Relaxed crystal structures

WMoC (Pca21), relaxed in r2SCAN:
{"group": "Pca2_1", "cell": {"a": 6.066, "b": 4.716, "c": 5.21}, "sites": [["W", "4a", 0.8719, -0.0053, 0.081], ["Mo", "4a", 0.6266, 0.5054, 0.9203], ["C", "4a", 0.1282, 0.7501, 0.2508]]}

W3Mo4C5 (P-6m2), relaxed in r2SCAN:
{"group": "P-6m2", "cell": {"a": 2.893, "c": 18.933}, "sites": [["W", "1a", 0, 0, 0], ["W", "2h", "1/3", "2/3", 0.4249], ["Mo", "2g", 0, 0, 0.1485], ["Mo", "2h", "1/3", "2/3", 0.2764], ["C", "2h", "1/3", "2/3", 0.0755], ["C", "2g", 0, 0, 0.3493], ["C", "1b", 0, 0, 0.5]]}

W3Mo3C4 (P63cm), no spin, relaxed in r2SCAN:
{"group": "P6_3cm", "cell": {"a": 5.086, "c": 10.404}, "sites": [["W", "6c", 0.3394, 0, 0.116], ["Mo", "6c", 0.3373, 0, 0.3868], ["C", "6c", 0.67, 0, 0.2507], ["C", "2a", 0, 0, 0.0016]]}

W3Mo3C4 (P63cm), no spin, relaxed in r2SCAN:
{"group": "P6_3cm", "cell": {"a": 5.038, "c": 10.674}, "sites": [["W", "6c", 0.3326, 0, 0.116], ["Mo", "6c", 0.3316, 0, 0.38], ["C", "4b", "1/3", "2/3", 0.2477], ["C", "2a", 0, 0, 0.2461], ["C", "2a", 0, 0, -0.0037]]}

WMo2BC (Cmcm), no spin, relaxed in r2SCAN:
{"group": "Cmcm", "cell": {"a": 3.104, "b": 9.919, "c": 7.545}, "sites": [["W", "4c", 0, 0.4128, 0.25], ["Mo", "8f", 0, 0.1424, 0.0651], ["B", "4c", 0, 0.7564, 0.25], ["C", "4b", 0, 0.5, 0]]}

TaW2Mo2 (I4/mmm), relaxed in r2SCAN:
{"group": "I4/mmm", "cell": {"a": 3.178, "c": 15.975}, "sites": [["Ta", "2a", 0, 0, 0], ["W", "4e", 0, 0, 0.1992], ["Mo", "4e", 0, 0, 0.3968]]}

Ta2W4Mo3 (I4mm), relaxed in r2SCAN:
{"group": "I4mm", "cell": {"a": 3.182, "c": 28.74}, "sites": [["Ta", "2a", 0, 0, 0], ["Ta", "2a", 0, 0, 0.2226], ["W", "2a", 0, 0, 0.1109], ["W", "2a", 0, 0, 0.6656], ["W", "2a", 0, 0, 0.3332], ["W", "2a", 0, 0, 0.8892], ["Mo", "2a", 0, 0, 0.5565], ["Mo", "2a", 0, 0, 0.7797], ["Mo", "2a", 0, 0, 0.4427]]}

TaW2Mo2 (P4/mmm), no spin, relaxed in r2SCAN:
{"group": "P4/mmm", "cell": {"a": 3.179, "c": 15.957}, "sites": [["W", "1a", 0, 0, 0], ["Mo", "2h", 0.5, 0.5, 0.0981], ["Ta", "2g", 0, 0, 0.2001], ["Mo", "2h", 0.5, 0.5, 0.3033], ["W", "2g", 0, 0, 0.4004], ["W", "1d", 0.5, 0.5, 0.5]]}

TaWMo (P4/nmm), relaxed in r2SCAN:
{"group": "P4/nmm", "origin": 2, "cell": {"a": 3.192, "c": 9.646}, "sites": [["Ta", "2c", 0.25, 0.25, 0.7509], ["W", "2c", 0.25, 0.25, 0.4204], ["Mo", "2c", 0.25, 0.25, 0.0791]]}

Ta2W4Mo3 (P4/nmm), relaxed in r2SCAN:
{"group": "P4/nmm", "origin": 2, "cell": {"a": 3.18, "c": 28.768}, "sites": [["Ta", "2c", 0.25, 0.25, 0.9156], ["Ta", "2c", 0.25, 0.25, 0.3614], ["W", "2c", 0.25, 0.25, 0.0268], ["W", "2c", 0.25, 0.25, 0.8052], ["W", "2c", 0.25, 0.25, 0.2508], ["W", "2c", 0.25, 0.25, 0.472], ["Mo", "2c", 0.25, 0.25, 0.1414], ["Mo", "2c", 0.25, 0.25, 0.6956], ["Mo", "2c", 0.25, 0.25, 0.5815]]}

Ta2W4Mo3 (P4/nmm), relaxed in PBEsol:
{"group": "P4/nmm", "origin": 2, "cell": {"a": 3.164, "c": 28.611}, "sites": [["Ta", "2c", 0.25, 0.25, 0.9155], ["Ta", "2c", 0.25, 0.25, 0.3614], ["W", "2c", 0.25, 0.25, 0.0269], ["W", "2c", 0.25, 0.25, 0.8051], ["W", "2c", 0.25, 0.25, 0.2509], ["W", "2c", 0.25, 0.25, 0.4719], ["Mo", "2c", 0.25, 0.25, 0.1413], ["Mo", "2c", 0.25, 0.25, 0.6954], ["Mo", "2c", 0.25, 0.25, 0.5816]]}

VW2Mo2 (I4/mmm), relaxed in r2SCAN:
{"group": "I4/mmm", "cell": {"a": 3.125, "c": 15.604}, "sites": [["V", "2a", 0, 0, 0], ["W", "4e", 0, 0, 0.1979], ["Mo", "4e", 0, 0, 0.4021]]}

Ta2W4Mo3 (P3m1), relaxed in r2SCAN:
{"group": "P3m1", "cell": {"a": 4.495, "c": 8.312}, "sites": [["W", "1a", 0, 0, 0], ["Mo", "1b", "1/3", "2/3", 0.1119], ["Ta", "1c", "2/3", "1/3", 0.2211], ["Mo", "1a", 0, 0, 0.3368], ["W", "1b", "1/3", "2/3", 0.4404], ["W", "1c", "2/3", "1/3", 0.5596], ["W", "1a", 0, 0, 0.6624], ["Ta", "1b", "1/3", "2/3", 0.7795], ["Mo", "1c", "2/3", "1/3", 0.8877]]}

TaWMo (I4mm), relaxed in r2SCAN:
{"group": "I4mm", "cell": {"a": 3.192, "c": 9.641}, "sites": [["Ta", "2a", 0, 0, 0], ["W", "2a", 0, 0, 0.328], ["Mo", "2a", 0, 0, 0.6693]]}
